Relaxed surfaces of Pd5Se4 (P21/c)

Miller indices refer to the conventional cell with roughly a = 6.7 Å, b = 4.7 Å, c = 11.2 Å, beta = 101.8°. A slab's termination, or an adsorbate's site, needn't be the most stable one. Unless it was free, the lattice is the bulk crystal's, which may come from another functional.

A (10-2) slab (30 Pd and 24 Se atoms), relaxed in r2SCAN:
54
Lattice="4.6331 0 0 0 15.4733 0 0 0 27.113" pbc="T T F"
Se 3.84 2.511 7.204
Se 3.11 10.248 7.204
Pd 0.64 4.48 7.475
Pd 1.676 12.217 7.475
Se 2.404 6.183 7.67
Se 4.545 13.92 7.67
Pd 0.624 0.81 8.322
Pd 1.693 8.547 8.322
Pd 2.16 2.951 8.92
Pd 0.156 10.687 8.92
Pd 3.729 5.101 9.481
Pd 3.221 12.838 9.481
Se 0.231 7.386 9.872
Se 2.085 15.122 9.872
Pd 3.74 1.405 10.389
Pd 3.209 9.141 10.389
Se 0.499 3.418 10.621
Se 1.817 11.155 10.621
Se 2.929 5.593 11.867
Se 4.021 13.329 11.867
Pd 1.549 7.578 12.008
Pd 0.767 15.315 12.008
Se 2.478 1.557 12.48
Se 4.472 9.294 12.48
Pd 1.541 3.907 12.983
Pd 0.776 11.643 12.983
Pd 0 6.019 13.557
Pd 2.317 13.755 13.557
Pd 3.858 0.394 14.13
Pd 3.092 8.131 14.13
Se 0.161 2.743 14.633
Se 2.156 10.48 14.633
Pd 3.084 4.459 15.105
Pd 3.866 12.195 15.105
Se 1.704 6.445 15.246
Se 0.612 14.181 15.246
Se 2.816 0.883 16.492
Se 4.134 8.619 16.492
Pd 1.424 2.896 16.724
Pd 0.893 10.632 16.724
Se 4.402 4.652 17.241
Se 2.548 12.388 17.241
Pd 0.904 6.936 17.632
Pd 1.412 14.673 17.632
Pd 4.477 1.35 18.193
Pd 2.473 9.087 18.193
Pd 2.941 3.491 18.791
Pd 4.009 11.227 18.791
Se 2.229 5.854 19.443
Se 0.088 13.591 19.443
Pd 3.993 7.557 19.638
Pd 2.957 15.294 19.638
Se 1.523 1.79 19.909
Se 0.793 9.526 19.909

A (001) slab (10 Pd and 8 Se atoms), relaxed in r2SCAN:
18
Lattice="4.6331 0 0 0 6.683 0 0 0 23.5975" pbc="T T F"
Pd 3.868 0.049 7.372
Se 2.462 4.778 7.425
Se 0.635 2.013 7.546
Pd 3.85 3.358 9.049
Pd 2.29 1.178 9.128
Pd 0.827 5.625 9.08
Se 4.027 0.264 10.594
Se 2.152 4.239 10.615
Pd 0.742 2.28 10.981
Pd 3.058 5.613 12.616
Se 1.711 0.947 13.004
Se 4.469 3.655 12.983
Pd 4.607 0.033 14.47
Pd 3.143 2.269 14.518
Pd 1.533 4.535 14.548
Se 2.952 5.88 16.051
Pd 1.552 1.162 16.226
Se 0.146 3.116 16.173

A (10-3) slab (40 Pd and 32 Se atoms), relaxed in r2SCAN:
72
Lattice="4.6331 0 0 0 20.7456 0 0 0 30.0942" pbc="T T F"
Se 3.156 3.806 7.296
Pd 1.652 5.598 7.999
Pd 1.742 1.962 8.085
Se 4.444 7.135 8.526
Se 3.785 11.133 8.936
Se 0.302 0.28 9.059
Pd 0.154 3.769 9.107
Pd 0.572 9.248 9.682
Pd 0.598 12.975 9.655
Pd 3.289 1.804 10.123
Pd 3.196 5.654 10.093
Se 2.37 14.582 10.208
Se 3.001 18.569 10.554
Pd 2.125 11.173 10.723
Se 1.868 3.701 10.822
Se 2.028 7.754 10.941
Pd 1.64 20.531 11.175
Pd 1.613 16.719 11.364
Pd 3.695 9.335 11.825
Pd 3.688 13.144 11.754
Se 4.591 1.343 12.128
Pd 0.049 18.697 12.309
Se 4.028 5.507 12.49
Se 0.458 11.244 12.482
Se 0.162 15.274 12.658
Pd 0.737 7.437 13.06
Pd 0.781 3.574 13.156
Pd 3.13 20.621 13.415
Pd 3.146 16.897 13.516
Se 2.446 9.004 13.893
Se 1.696 18.785 14.122
Pd 2.287 5.537 14.195
Se 2.874 13.102 14.18
Se 2.138 2.035 14.49
Pd 1.508 15.025 14.771
Pd 1.499 11.188 14.868
Pd 3.815 7.474 15.227
Pd 3.825 3.636 15.323
Se 4.454 16.627 15.604
Se 0.558 5.559 15.914
Pd 4.604 13.125 15.899
Se 4.013 20.622 15.972
Se 0.129 9.657 16.201
Pd 0.829 1.764 16.578
Pd 0.813 18.786 16.679
Pd 3.097 15.087 16.939
Pd 3.053 11.224 17.034
Se 2.478 3.387 17.436
Se 2.775 7.417 17.612
Se 1.712 13.154 17.605
Pd 2.366 20.71 17.785
Se 2.274 17.318 17.966
Pd 1.371 5.518 18.341
Pd 1.379 9.326 18.27
Pd 3.93 1.942 18.73
Pd 3.957 18.876 18.92
Se 4.345 10.907 19.153
Se 4.185 14.961 19.272
Pd 4.442 7.488 19.371
Se 0.684 0.092 19.54
Se 0.054 4.08 19.886
Pd 0.879 13.008 20.001
Pd 0.973 16.857 19.972
Pd 2.914 5.686 20.44
Pd 2.889 9.413 20.412
Pd 2.471 14.892 20.987
Se 2.618 18.382 21.036
Se 1.469 7.529 21.158
Se 2.127 11.526 21.569
Pd 4.059 16.699 22.009
Pd 3.968 13.063 22.095
Se 0.839 14.855 22.798

A (10-1) slab (20 Pd and 16 Se atoms), relaxed in r2SCAN:
36
Lattice="4.6331 0 0 0 11.7384 0 0 0 28.2239" pbc="T T F"
Se 4.514 1.447 7.486
Pd 2.128 0.323 7.713
Se 3.393 10.049 8.2
Pd 3.174 1.978 9.469
Pd 0.196 11.478 9.543
Pd 1.743 9.343 9.841
Se 2.473 6.987 10.121
Pd 0.598 5.507 10.557
Se 1.638 1.041 11.03
Se 3.778 3.648 11.139
Pd 3.095 10.865 11.544
Se 0.166 9.08 11.695
Pd 3.707 6.829 12.257
Pd 2.096 4.701 12.562
Pd 0.537 2.526 12.859
Se 4.29 0.118 13.428
Pd 1.371 10.082 13.637
Se 0.462 5.772 13.993
Se 2.778 8.196 14.231
Pd 3.687 3.886 14.587
Se 1.973 2.111 14.796
Pd 2.854 11.442 15.365
Pd 4.413 9.267 15.662
Pd 1.391 7.138 15.966
Se 2.483 4.888 16.529
Pd 0.778 3.103 16.68
Se 1.461 10.32 17.085
Se 3.955 1.189 17.194
Pd 2.915 8.46 17.667
Se 0.157 6.981 18.103
Pd 4.059 4.625 18.383
Pd 2.513 2.489 18.681
Pd 0.857 0.251 18.755
Se 1.077 3.919 20.023
Pd 4.445 1.906 20.511
Se 2.197 0.782 20.737
